Relaxed surfaces of PbHfO3 (Pbam)

Miller indices refer to the conventional cell with roughly a = 5.8 Å, b = 11.7 Å, c = 8.2 Å. A slab's termination, or an adsorbate's site, needn't be the most stable one. Unless it was free, the lattice is the bulk crystal's, which may come from another functional.

A (001) slab (16 Hf, 48 O and 16 Pb atoms), relaxed in r2SCAN:
80
Lattice="5.8695 0 0 0 11.734 0 0 0 31.3734" pbc="T T F"
Pb 1.837 1.367 7.497
Pb 4.032 10.367 7.497
O 4.042 0.911 7.601
O 1.828 10.823 7.601
O 2.733 2.779 9.262
O 5.825 3.05 9.315
O 0.044 8.684 9.315
O 3.137 8.955 9.262
Hf 4.495 1.562 9.487
Hf 1.375 10.172 9.487
O 2.935 5.867 9.59
O 0 0 9.692
Hf 1.494 4.392 9.7
Hf 4.376 7.342 9.7
O 0 5.867 9.878
O 2.935 0 10.025
Pb 1.728 1.346 11.487
Pb 4.141 10.388 11.487
O 4.28 1.857 11.576
O 1.497 4.136 11.611
Pb 4.578 4.45 11.602
Pb 1.291 7.284 11.602
O 4.372 7.598 11.611
O 1.589 9.877 11.576
O 2.935 0 13.25
O 0 5.867 13.251
O 0 0 13.464
O 2.935 5.867 13.494
Hf 4.448 1.47 13.594
Hf 1.421 10.264 13.594
Hf 1.506 4.411 13.699
Hf 4.364 7.323 13.699
O 2.805 2.85 13.927
O 5.72 3.064 13.873
O 0.149 8.67 13.873
O 3.064 8.884 13.927
Pb 1.7 1.527 15.648
Pb 4.169 10.207 15.648
O 4.14 1.118 15.66
Pb 4.635 4.34 15.725
O 1.205 4.749 15.713
O 4.664 6.985 15.713
Pb 1.234 7.394 15.725
O 1.729 10.616 15.66
O 5.74 3.017 17.447
O 0.13 8.717 17.447
O 2.786 2.803 17.501
O 3.084 8.931 17.501
Hf 4.441 1.456 17.675
Hf 1.429 10.278 17.675
Hf 1.513 4.397 17.779
Hf 4.356 7.337 17.779
O 0 0 17.879
O 2.935 5.867 17.909
O 2.935 0 18.122
O 0 5.867 18.124
Pb 1.644 1.417 19.772
O 4.432 1.731 19.763
O 1.346 4.01 19.798
O 4.524 7.724 19.798
O 1.438 10.003 19.763
Pb 4.226 10.317 19.772
Pb 4.663 4.521 19.886
Pb 1.206 7.213 19.886
O 0 5.867 21.348
O 2.935 0 21.496
Hf 4.428 1.475 21.673
O 2.935 5.867 21.682
Hf 1.441 10.259 21.673
O 0 0 21.784
Hf 1.56 4.305 21.886
Hf 4.309 7.429 21.886
O 2.89 2.817 22.059
O 5.667 3.088 22.112
O 0.202 8.646 22.112
O 2.979 8.917 22.059
O 1.107 4.956 23.772
O 4.763 6.778 23.772
Pb 4.772 4.5 23.876
Pb 1.097 7.234 23.876

A (001) slab (16 Hf, 48 O and 16 Pb atoms), relaxed in r2SCAN with the first 38 atoms held:
80
Lattice="5.8695 0 0 0 11.734 0 0 0 29.5556" pbc="T T F"
O 0 0 11.672
O 2.935 5.867 11.672
Hf 4.453 1.453 11.819
Hf 1.518 4.414 11.819
Hf 4.351 7.32 11.819
Hf 1.416 10.281 11.819
O 2.768 2.81 12.051
O 5.702 3.057 12.051
O 0.167 8.677 12.051
O 3.102 8.924 12.051
O 4.132 1.152 13.869
Pb 1.725 1.527 13.869
Pb 4.66 4.34 13.869
O 1.197 4.715 13.869
O 4.672 7.02 13.869
Pb 1.21 7.394 13.869
Pb 4.145 10.207 13.869
O 1.737 10.582 13.869
O 2.768 2.81 15.687
O 5.702 3.057 15.687
O 0.167 8.677 15.687
O 3.102 8.924 15.687
Hf 4.453 1.453 15.919
Hf 1.518 4.414 15.919
Hf 4.351 7.32 15.919
Hf 1.416 10.281 15.919
O 0 0 16.066
O 2.935 5.867 16.066
O 2.935 0 16.266
O 0 5.867 16.266
Pb 1.763 1.462 17.962
O 4.27 1.803 17.962
O 1.335 4.065 17.962
Pb 4.698 4.405 17.962
Pb 1.172 7.329 17.962
O 4.534 7.67 17.962
O 1.6 9.932 17.962
Pb 4.107 10.272 17.962
O 2.903 2.851 7.538
O 5.837 3.016 7.538
O 0.032 8.718 7.538
O 2.967 8.883 7.538
O 0 0 7.809
Hf 4.479 1.561 7.828
Hf 1.544 4.306 7.828
O 2.935 5.867 7.809
Hf 4.326 7.428 7.828
Hf 1.391 10.173 7.828
O 2.935 0 8.042
O 0 5.867 8.042
Pb 1.66 1.334 9.613
Pb 4.595 4.533 9.613
Pb 1.275 7.201 9.613
Pb 4.209 10.4 9.613
O 4.414 1.75 9.753
O 1.479 4.117 9.753
O 4.39 7.617 9.753
O 1.455 9.984 9.753
O 2.935 0 11.381
O 0 5.867 11.381
O 2.935 0 19.545
O 0 5.867 19.545
O 0 0 19.988
Hf 4.421 1.462 20.024
Hf 1.487 4.405 20.024
O 2.935 5.867 19.988
Hf 4.383 7.329 20.024
Hf 1.448 10.272 20.024
O 2.626 2.705 20.284
O 5.561 3.162 20.284
O 0.309 8.572 20.284
O 3.243 9.029 20.284
O 4.003 0.951 21.981
O 1.069 4.916 21.981
O 4.801 6.818 21.981
O 1.866 10.783 21.981
Pb 1.801 1.347 22.099
Pb 4.736 4.52 22.099
Pb 1.133 7.214 22.099
Pb 4.068 10.387 22.099

A (120) slab (24 Hf, 72 O and 24 Pb atoms), relaxed in r2SCAN with the first 40 atoms held:
120
Lattice="8.1867 0 0 0 16.5979 0 0 0 26.0115" pbc="T T F"
O 0 12.418 11.649
O 4.093 16.455 11.732
O 4.093 7.969 11.919
O 1.818 14.555 11.857
O 6.369 14.555 11.857
O 0 3.737 12.031
Hf 2.05 4.177 12.017
Hf 6.137 4.177 12.017
Hf 2.05 8.346 12.037
Hf 6.137 8.346 12.037
O 0 0.414 12.094
O 2.397 2.076 12.063
O 5.789 2.076 12.063
O 2.197 10.375 12.063
O 5.99 10.375 12.063
Hf 2.05 12.403 12.089
Hf 6.137 12.403 12.089
Hf 2.05 16.573 12.108
Hf 6.137 16.573 12.108
O 4.093 12.78 12.207
O 1.818 6.195 12.268
O 6.369 6.195 12.268
O 4.093 4.294 12.394
O 0 8.331 12.476
Pb 4.093 2.28 13.925
Pb 0 6.364 13.913
Pb 4.093 6.437 13.932
Pb 0 2.299 13.998
O 2.197 0 14.137
O 5.99 0 14.137
O 2.397 8.299 14.137
O 5.789 8.299 14.137
O 1.818 12.654 14.107
O 6.369 12.654 14.107
O 1.818 3.944 14.168
O 6.369 3.944 14.168
Pb 4.093 10.161 14.343
Pb 0 14.298 14.277
Pb 4.093 14.318 14.35
Pb 0 10.234 14.362
O 0 0.013 7.744
O 2.124 2.043 7.687
O 6.062 2.043 7.687
O 0 8.222 7.679
O 4.093 12.257 7.744
O 4.093 4.307 7.807
O 2.145 14.561 7.811
O 6.042 14.561 7.811
O 0 4.251 7.868
Hf 1.988 0.016 8.037
Hf 6.199 0.016 8.037
Hf 2.065 3.986 8.002
Hf 6.122 3.986 8.002
O 2.052 6.217 8.014
O 6.134 6.217 8.014
O 4.093 8.289 7.981
O 2.01 10.381 8.023
O 6.176 10.381 8.023
O 0 12.395 8.02
Hf 2.079 12.591 8.012
Hf 6.108 12.591 8.012
Hf 1.993 8.322 8.055
Hf 6.193 8.322 8.055
O 4.093 16.586 8.356
Pb 0 6.116 9.419
Pb 4.093 6.174 9.401
Pb 4.093 10.495 9.493
Pb 0 10.56 9.616
O 2.243 12.506 9.941
O 5.944 12.506 9.941
O 1.813 0.172 9.983
O 6.374 0.172 9.983
O 2.1 4.059 9.959
O 6.087 4.059 9.959
O 1.824 8.287 9.981
O 6.363 8.287 9.981
Pb 4.093 14.605 10.02
Pb 4.093 1.82 10.081
Pb 0 1.893 10.165
Pb 0 14.41 10.259
O 0 8.194 15.686
O 4.093 12.209 15.743
O 4.093 3.671 16.038
O 0 15.993 16.037
Hf 2.07 0.075 16.211
Hf 6.117 0.075 16.211
Hf 2.006 4.173 16.214
Hf 6.181 4.173 16.214
O 2.485 6.235 16.202
O 5.702 6.235 16.202
Hf 2.081 8.222 16.212
Hf 6.106 8.222 16.212
O 1.658 10.378 16.21
O 6.528 10.378 16.21
Hf 2.037 12.437 16.251
Hf 6.15 12.437 16.251
O 0 12.855 16.305
O 1.593 2.106 16.399
O 6.594 2.106 16.399
O 2.509 14.519 16.356
O 5.678 14.519 16.356
O 4.093 0.332 16.482
O 4.093 8.835 16.471
O 0 4.688 16.604
O 1.415 8.121 18.133
O 6.772 8.121 18.133
Pb 4.093 14.381 18.136
O 1.505 0.033 18.21
O 6.681 0.033 18.21
Pb 4.093 2.505 18.164
O 2.576 4.269 18.215
O 5.611 4.269 18.215
Pb 4.093 5.966 18.223
Pb 0 9.915 18.198
O 2.642 12.334 18.17
O 5.544 12.334 18.17
Pb 0 14.978 18.215
Pb 0 1.839 18.264
Pb 0 6.291 18.448
Pb 4.093 10.717 18.485

A (100) slab (16 Hf, 48 O and 16 Pb atoms), relaxed in r2SCAN:
80
Lattice="8.1867 0 0 0 11.734 0 0 0 26.739" pbc="T T F"
Pb 0.227 4.15 6.835
O 1.837 2.699 7.379
Pb 3.707 3.942 7.54
O 1.987 5.423 7.816
O 6.775 3.112 7.871
O 2.066 11.357 8.003
O 4.109 7.331 8.638
O 8.088 7.3 8.695
Hf 2.011 1.403 8.929
O 4.135 1.972 8.912
Hf 2.012 6.99 9.033
Pb 0.199 10.288 8.986
Pb 3.791 10.256 9.007
Hf 6.228 1.785 9.199
Hf 6.09 7.247 9.224
O 8.18 1.02 9.3
O 2.047 9.022 9.936
O 5.734 11.729 10.321
O 6.001 5.741 10.393
O 6.1 8.746 10.421
O 2.542 0.049 10.564
O 1.857 2.761 10.598
O 2.123 5.995 10.673
O 6.386 2.74 10.864
O 0.036 10.455 11.428
Pb 4.087 1.439 11.755
Pb 0.187 1.474 11.81
Hf 6.129 10.339 11.81
Hf 2.044 4.34 11.879
Hf 6.139 4.469 11.946
Hf 2.064 10.275 11.927
O 4.102 9.998 12.032
O 4.094 4.035 12.124
Pb 8.119 7.388 12.135
O 0.001 4.694 12.234
Pb 4.045 7.419 12.167
O 1.843 8.543 13.014
O 6.186 0.096 13.298
O 5.816 6.015 13.265
O 6.467 8.843 13.277
O 2.001 11.638 13.441
O 1.72 2.891 13.462
O 2.371 5.719 13.474
O 6.343 3.191 13.725
O -0.001 7.04 14.505
Pb 0.067 4.346 14.604
Pb 4.141 4.315 14.571
O 4.092 7.699 14.615
O 4.085 1.736 14.707
Hf 6.123 1.459 14.812
Hf 2.047 7.265 14.792
Hf 2.058 1.395 14.929
Hf 6.143 7.394 14.86
Pb 8 10.26 14.929
Pb 4.1 10.295 14.984
O 8.15 1.279 15.311
O 1.801 8.994 15.875
O 6.064 5.739 16.066
O 6.33 8.973 16.141
O 5.644 11.685 16.175
O 2.087 2.988 16.318
O 2.185 5.993 16.346
O 2.452 0.005 16.418
O 6.14 2.712 16.803
O 0.007 10.714 17.439
Hf 2.097 4.487 17.515
Hf 1.959 9.949 17.54
Pb 4.395 1.478 17.732
Hf 6.175 4.744 17.706
Pb 7.988 1.446 17.753
O 4.052 9.762 17.827
Hf 6.176 10.331 17.81
O 0.098 4.434 18.044
O 4.078 4.403 18.101
O 6.121 0.377 18.736
O 6.2 6.311 18.923
O 1.412 8.622 18.868
Pb 4.48 7.792 19.199
O 6.349 9.035 19.36
Pb 7.96 7.584 19.903

A (011) slab (16 Hf, 48 O and 16 Pb atoms), relaxed in r2SCAN:
80
Lattice="5.8695 0 0 0 14.3077 0 0 0 28.9455" pbc="T T F"
O 3.862 3.388 7.349
O 5.044 10.815 7.838
Pb 3.859 5.479 8.039
Pb 5.092 12.966 8.089
O 1.402 12.96 8.66
Hf 4.331 2.368 8.904
O 1.825 5.626 8.93
O 2.691 8.414 8.941
Hf 4.387 9.398 8.982
O 0.118 1.352 9.181
O 2.952 1.221 9.617
O 5.712 8.134 9.59
O 4.484 3.987 10.044
Hf 1.413 0.087 10.131
Pb 1.45 11.168 10.117
Hf 1.558 7.248 10.153
Pb 1.303 3.898 10.362
O 3.987 10.485 10.552
O 5.508 13.08 10.645
O 2.546 12.912 11.23
O 3.212 6.372 11.259
O 0.351 5.857 11.364
O 1.732 8.498 11.91
Hf 4.36 11.997 11.932
O 1.149 0.998 12.03
Hf 4.387 4.889 11.982
Pb 4.628 1.179 12.231
Pb 4.144 8.316 12.204
O 2.776 3.692 12.523
O 5.712 3.424 12.651
O 0.08 10.956 12.762
O 2.983 10.952 13.185
O 4.408 13.423 13.427
Hf 1.479 2.461 13.523
Pb 1.666 13.158 13.55
Pb 1.252 6.181 13.557
Hf 1.419 9.667 13.562
O 4.631 5.923 13.757
O 0.147 8.26 14.434
O 2.846 1.272 14.495
O 5.722 1.363 14.511
O 3.024 8.351 14.45
O 1.239 3.7 15.189
Pb 4.618 3.442 15.389
Hf 4.391 7.163 15.423
Pb 4.203 10.773 15.396
Hf 4.451 14.264 15.383
O 1.462 10.508 15.518
O 2.886 12.979 15.76
O 5.789 12.975 16.184
O 0.157 6.199 16.294
O 3.094 5.932 16.422
Pb 1.726 1.307 16.741
Pb 1.242 8.445 16.714
O 4.721 8.626 16.916
O 4.138 1.126 17.035
Hf 1.482 4.734 16.963
Hf 1.509 11.934 17.014
O 5.518 3.767 17.582
O 2.658 3.251 17.687
O 3.324 11.019 17.716
O 0.361 10.851 18.301
O 1.882 13.446 18.394
Pb 4.567 5.726 18.583
Hf 4.312 2.375 18.792
Hf 4.457 9.536 18.814
Pb 4.419 12.763 18.828
O 1.385 5.637 18.901
O 2.917 8.402 19.328
O 0.157 1.489 19.356
O 5.751 8.271 19.765
Hf 1.483 0.225 19.963
O 3.179 1.21 20.005
O 4.045 3.997 20.015
Hf 1.539 7.255 20.042
O 4.468 10.971 20.286
Pb 2.01 4.145 20.906
Pb 0.778 10.965 20.856
O 0.825 13.116 21.108
O 2.008 6.236 21.596
